Relaxed structures from a DFT study of Al(CH3CH(CH2)CH3)Cl2 adsorbed on Al-terminated Al3Ti(110)

They can include metastable forms and reference structures, such as a clean host or a free molecule. Learned potentials proposed many of the starting structures, and made any amorphous part.

A slab (Al67C4Cl2H9Ti18), relaxed in rev-vdW-DF2 with the first 48 atoms held:
100
Lattice="10.842 0 0 -2.7105 12.9145 0 0 0 27.5" pbc="T T F"
Al 1.355 2.152 6
Al 4.066 2.152 6
Al 6.776 2.152 6
Al 9.487 2.152 6
Al -1.355 6.457 6
Al 1.355 6.457 6
Al 4.066 6.457 6
Al 6.776 6.457 6
Al -1.355 10.762 6
Al 1.355 10.762 6
Al 4.066 10.762 6
Al 6.776 10.762 6
Al 0 0 7.355
Ti 2.711 0 7.355
Al 5.421 0 7.355
Ti 8.132 0 7.355
Ti 0 4.305 7.355
Al 2.71 4.305 7.355
Ti 5.421 4.305 7.355
Al 8.132 4.305 7.355
Al 0 8.61 7.355
Ti 2.711 8.61 7.355
Al 5.421 8.61 7.355
Ti 8.131 8.61 7.355
Al 1.355 2.152 8.71
Al 4.066 2.152 8.71
Al 6.776 2.152 8.71
Al 9.487 2.152 8.71
Al -1.355 6.457 8.71
Al 1.355 6.457 8.71
Al 4.066 6.457 8.71
Al 6.776 6.457 8.71
Al -1.355 10.762 8.71
Al 1.355 10.762 8.71
Al 4.066 10.762 8.71
Al 6.776 10.762 8.71
Ti 0 0 10.066
Al 2.711 0 10.066
Ti 5.421 0 10.066
Al 8.132 0 10.066
Al 0 4.305 10.066
Ti 2.71 4.305 10.066
Al 5.421 4.305 10.066
Ti 8.132 4.305 10.066
Ti 0 8.61 10.066
Al 2.711 8.61 10.066
Ti 5.421 8.61 10.066
Al 8.131 8.61 10.066
Al 4.06 2.144 11.43
Al 6.773 2.149 11.38
Al 1.353 2.151 11.379
Al 9.485 2.156 11.406
Al -1.35 6.462 11.408
Al 1.359 6.458 11.411
Al 4.068 6.454 11.412
Al 6.78 6.455 11.411
Al -1.357 10.765 11.376
Al 1.349 10.769 11.43
Al 4.063 10.763 11.385
Al 6.775 10.761 11.397
Ti 2.68 -0.001 12.821
Ti 8.122 0.001 12.765
Ti 0.002 4.311 12.779
Ti 5.432 4.289 12.781
Ti 2.72 8.619 12.783
Ti 8.133 8.613 12.776
Al 10.806 0.003 12.916
Al 5.408 0 12.958
Al 2.72 4.28 12.993
Al 8.141 4.322 12.96
Al 0.01 8.642 12.988
Al 5.427 8.588 12.963
Al 1.312 2.155 13.993
Al 6.809 2.161 14.015
Al -1.396 10.765 13.985
Al 4.093 10.752 14.023
Al 6.766 10.758 14.042
Al 9.481 2.149 14.059
Al 4.069 6.449 14.068
Al -1.348 6.462 14.062
Al 1.366 6.471 14.065
Al 6.778 6.452 14.068
Al 4.091 2.155 14.183
Al 1.381 10.763 14.186
Al 2.627 0.015 15.636
H 7.698 12.331 16.056
Cl 4.121 1.75 16.48
Cl 1.291 11.146 16.506
H -1.704 10.439 16.916
H 0.998 1.373 16.985
C 1.261 0.298 17.06
C 8.107 12.374 17.09
H 7.471 10.326 17.528
C 8.385 10.941 17.548
H 9.494 1.119 17.609
C 9.735 0.104 17.962
H 1.796 0.199 18.026
H 6.094 12.427 17.952
H -2.067 10.938 18.579
H 10.077 0.184 19.006

A slab (Al67C4Cl2H9Ti18), relaxed in rev-vdW-DF2 with the first 48 atoms held:
100
Lattice="10.842 0 0 -2.7105 12.9145 0 0 0 27.5" pbc="T T F"
Al 1.355 2.152 6
Al 4.066 2.152 6
Al 6.776 2.152 6
Al 9.487 2.152 6
Al -1.355 6.457 6
Al 1.355 6.457 6
Al 4.066 6.457 6
Al 6.776 6.457 6
Al -1.355 10.762 6
Al 1.355 10.762 6
Al 4.066 10.762 6
Al 6.776 10.762 6
Al 0 0 7.355
Ti 2.711 0 7.355
Al 5.421 0 7.355
Ti 8.132 0 7.355
Ti 0 4.305 7.355
Al 2.71 4.305 7.355
Ti 5.421 4.305 7.355
Al 8.132 4.305 7.355
Al 0 8.61 7.355
Ti 2.711 8.61 7.355
Al 5.421 8.61 7.355
Ti 8.131 8.61 7.355
Al 1.355 2.152 8.71
Al 4.066 2.152 8.71
Al 6.776 2.152 8.71
Al 9.487 2.152 8.71
Al -1.355 6.457 8.71
Al 1.355 6.457 8.71
Al 4.066 6.457 8.71
Al 6.776 6.457 8.71
Al -1.355 10.762 8.71
Al 1.355 10.762 8.71
Al 4.066 10.762 8.71
Al 6.776 10.762 8.71
Ti 0 0 10.066
Al 2.711 0 10.066
Ti 5.421 0 10.066
Al 8.132 0 10.066
Al 0 4.305 10.066
Ti 2.71 4.305 10.066
Al 5.421 4.305 10.066
Ti 8.132 4.305 10.066
Ti 0 8.61 10.066
Al 2.711 8.61 10.066
Ti 5.421 8.61 10.066
Al 8.131 8.61 10.066
Al 1.349 2.159 11.43
Al 4.063 2.153 11.385
Al 6.775 2.151 11.397
Al 9.485 2.155 11.376
Al 1.349 6.449 11.43
Al 4.062 6.454 11.38
Al 6.774 6.461 11.405
Al 9.484 6.456 11.378
Al -1.351 10.763 11.411
Al 1.357 10.758 11.412
Al 4.069 10.76 11.411
Al 6.781 10.767 11.408
Ti 2.72 0.01 12.783
Ti 8.132 0.003 12.776
Ti -0.03 4.304 12.821
Ti 5.411 4.306 12.765
Ti 2.721 8.594 12.781
Ti 8.133 8.616 12.779
Al 8.096 4.308 12.916
Al 0.01 0.032 12.988
Al 2.697 4.305 12.959
Al 0.009 8.585 12.993
Al 5.43 8.627 12.96
Al 2.716 12.893 12.962
Al 4.092 2.143 14.024
Al 6.765 2.148 14.042
Al 9.445 2.155 13.985
Al 4.098 6.466 14.015
Al 9.443 6.459 13.993
Al 6.77 6.454 14.058
Al -1.345 10.776 14.065
Al 1.358 10.754 14.068
Al 4.067 10.757 14.068
Al 6.783 10.767 14.062
Al 1.38 2.154 14.186
Al 1.38 6.459 14.184
Al -0.085 4.321 15.636
H 7.698 3.736 16.048
Cl 1.281 2.533 16.507
Cl 1.412 6.054 16.48
H 9.122 1.842 16.93
H 9.135 5.688 16.981
C 8.1 3.782 17.084
C 9.391 4.612 17.058
H 7.448 1.739 17.526
C 8.365 2.35 17.552
H 6.789 5.457 17.583
H 6.078 3.861 17.925
C 7.015 4.441 17.943
H -0.92 4.512 18.026
H 8.744 2.35 18.588
H 7.347 4.522 18.991

A slab (Al67C4Cl2H9Ti18), relaxed in rev-vdW-DF2 with the first 48 atoms held:
100
Lattice="10.842 0 0 -2.7105 12.9145 0 0 0 27.5" pbc="T T F"
Al 1.355 2.152 6
Al 4.066 2.152 6
Al 6.776 2.152 6
Al 9.487 2.152 6
Al -1.355 6.457 6
Al 1.355 6.457 6
Al 4.066 6.457 6
Al 6.776 6.457 6
Al -1.355 10.762 6
Al 1.355 10.762 6
Al 4.066 10.762 6
Al 6.776 10.762 6
Al 0 0 7.355
Ti 2.711 0 7.355
Al 5.421 0 7.355
Ti 8.132 0 7.355
Ti 0 4.305 7.355
Al 2.71 4.305 7.355
Ti 5.421 4.305 7.355
Al 8.132 4.305 7.355
Al 0 8.61 7.355
Ti 2.711 8.61 7.355
Al 5.421 8.61 7.355
Ti 8.131 8.61 7.355
Al 1.355 2.152 8.71
Al 4.066 2.152 8.71
Al 6.776 2.152 8.71
Al 9.487 2.152 8.71
Al -1.355 6.457 8.71
Al 1.355 6.457 8.71
Al 4.066 6.457 8.71
Al 6.776 6.457 8.71
Al -1.355 10.762 8.71
Al 1.355 10.762 8.71
Al 4.066 10.762 8.71
Al 6.776 10.762 8.71
Ti 0 0 10.066
Al 2.711 0 10.066
Ti 5.421 0 10.066
Al 8.132 0 10.066
Al 0 4.305 10.066
Ti 2.71 4.305 10.066
Al 5.421 4.305 10.066
Ti 8.132 4.305 10.066
Ti 0 8.61 10.066
Al 2.711 8.61 10.066
Ti 5.421 8.61 10.066
Al 8.131 8.61 10.066
Al 1.359 2.154 11.384
Al 4.072 2.159 11.431
Al 6.778 2.153 11.373
Al 9.489 2.15 11.402
Al -1.354 6.46 11.407
Al 1.358 6.456 11.382
Al 4.072 6.451 11.43
Al 6.778 6.457 11.379
Al -1.359 10.764 11.41
Al 1.352 10.765 11.412
Al 4.062 10.761 11.411
Al 6.771 10.757 11.407
Ti 2.701 0.016 12.784
Ti 0.009 4.304 12.769
Ti 5.45 4.306 12.805
Ti 2.702 8.599 12.783
Ti 8.13 8.61 12.778
Ti 5.42 12.91 12.776
Al 8.165 4.307 12.918
Al 5.412 0.028 12.997
Al 2.723 4.305 12.956
Al -0.007 8.628 12.964
Al 5.411 8.576 12.989
Al 8.124 12.899 12.959
Al 1.329 2.144 14.021
Al 6.822 2.152 13.984
Al 1.329 6.468 14.02
Al 6.824 6.457 13.991
Al 9.494 2.155 14.052
Al -1.347 6.457 14.062
Al 4.056 10.75 14.065
Al -1.355 10.768 14.067
Al 1.354 10.77 14.067
Al 6.768 10.76 14.061
Al 4.045 2.16 14.186
Al 4.045 6.449 14.188
Al 5.557 4.298 15.609
H 8.011 4.341 16.373
Cl 4.097 2.59 16.497
Cl 4.117 6.065 16.492
H 6.811 1.623 16.931
C 7.052 4.413 16.926
H 8.512 2.045 17.252
H 7.004 5.455 17.3
C 7.497 2.036 17.688
C 7.095 3.446 18.123
H 7.505 1.338 18.539
H 6.085 3.39 18.573
H 9.08 4.037 18.796
C 8.058 3.956 19.202
H 7.759 4.952 19.562
H 8.09 3.275 20.067

A slab (Al67C4Cl2H9Ti18), relaxed in rev-vdW-DF2 with the first 48 atoms held:
100
Lattice="10.842 0 0 -2.7105 12.9145 0 0 0 27.5" pbc="T T F"
Al 1.355 2.152 6
Al 4.066 2.152 6
Al 6.776 2.152 6
Al 9.487 2.152 6
Al -1.355 6.457 6
Al 1.355 6.457 6
Al 4.066 6.457 6
Al 6.776 6.457 6
Al -1.355 10.762 6
Al 1.355 10.762 6
Al 4.066 10.762 6
Al 6.776 10.762 6
Al 0 0 7.355
Ti 2.711 0 7.355
Al 5.421 0 7.355
Ti 8.132 0 7.355
Ti 0 4.305 7.355
Al 2.71 4.305 7.355
Ti 5.421 4.305 7.355
Al 8.132 4.305 7.355
Al 0 8.61 7.355
Ti 2.711 8.61 7.355
Al 5.421 8.61 7.355
Ti 8.131 8.61 7.355
Al 1.355 2.152 8.71
Al 4.066 2.152 8.71
Al 6.776 2.152 8.71
Al 9.487 2.152 8.71
Al -1.355 6.457 8.71
Al 1.355 6.457 8.71
Al 4.066 6.457 8.71
Al 6.776 6.457 8.71
Al -1.355 10.762 8.71
Al 1.355 10.762 8.71
Al 4.066 10.762 8.71
Al 6.776 10.762 8.71
Ti 0 0 10.066
Al 2.711 0 10.066
Ti 5.421 0 10.066
Al 8.132 0 10.066
Al 0 4.305 10.066
Ti 2.71 4.305 10.066
Al 5.421 4.305 10.066
Ti 8.132 4.305 10.066
Ti 0 8.61 10.066
Al 2.711 8.61 10.066
Ti 5.421 8.61 10.066
Al 8.131 8.61 10.066
Al 6.782 2.146 11.429
Al 1.357 2.155 11.407
Al 4.068 2.152 11.383
Al 9.489 2.152 11.377
Al 1.351 6.46 11.41
Al 4.063 6.46 11.411
Al 6.772 6.457 11.41
Al 9.482 6.453 11.407
Al -1.354 10.76 11.406
Al 1.358 10.764 11.386
Al 4.072 10.768 11.43
Al 6.778 10.762 11.375
Ti 2.719 -0.001 12.77
Ti 8.159 0.001 12.805
Ti -0.001 4.305 12.778
Ti 5.412 4.295 12.783
Ti 2.701 8.625 12.783
Ti 8.13 8.604 12.779
Al 0.033 0.002 12.913
Al 5.433 0 12.959
Al 2.704 4.323 12.964
Al 8.122 4.273 12.989
Al -0.007 8.597 12.96
Al 5.413 8.639 12.991
Al 4.038 2.163 14.02
Al 9.534 2.153 13.989
Al 1.33 10.754 14.023
Al 6.823 10.763 13.987
Al 1.363 2.15 14.061
Al 6.766 6.445 14.064
Al 1.356 6.464 14.066
Al 4.064 6.466 14.066
Al 9.48 6.455 14.06
Al -1.348 10.766 14.06
Al 6.754 2.146 14.186
Al 4.048 10.769 14.182
Al 8.256 0.01 15.618
H 7.997 12.82 16.202
Cl 6.82 1.746 16.498
Cl 4.159 11.152 16.495
C 9.823 0.086 16.847
H 9.924 1.134 17.197
H 6.876 11.042 17.744
H -1.541 11.609 17.844
C 7.173 12.06 18.065
C -2.241 11.972 18.613
H 5.166 12.564 18.797
H 0.819 0.051 18.94
C 6.203 12.512 19.159
H 9.191 0.602 19.52
H -2.182 11.291 19.476
H 6.226 11.827 20.02
